Relaxed crystal structures

KCuTiSe3 (P21/m), relaxed in r2SCAN:
{"group": "P2_1/m", "cell": {"a": 8.529, "b": 3.775, "c": 9.456, "beta": 112.44}, "sites": [["K", "2e", 0.2319, 0.25, 0.2593], ["Cu", "2e", 0.0807, 0.25, 0.6006], ["Ti", "2e", 0.6903, 0.25, 0.1653], ["Se", "2e", 0.116, 0.25, 0.8629], ["Se", "2e", 0.5322, 0.25, 0.8623], ["Se", "2e", 0.7659, 0.25, 0.4478]]}

KCuHfSe3 (Cmcm), relaxed in r2SCAN:
{"group": "Cmcm", "cell": {"a": 3.871, "b": 14.682, "c": 10.151}, "sites": [["K", "4c", 0, 0.2517, 0.25], ["Cu", "4c", 0, 0.5341, 0.25], ["Hf", "4a", 0, 0, 0], ["Se", "4c", 0, 0.9337, 0.25], ["Se", "8f", 0, 0.3771, 0.5516]]}
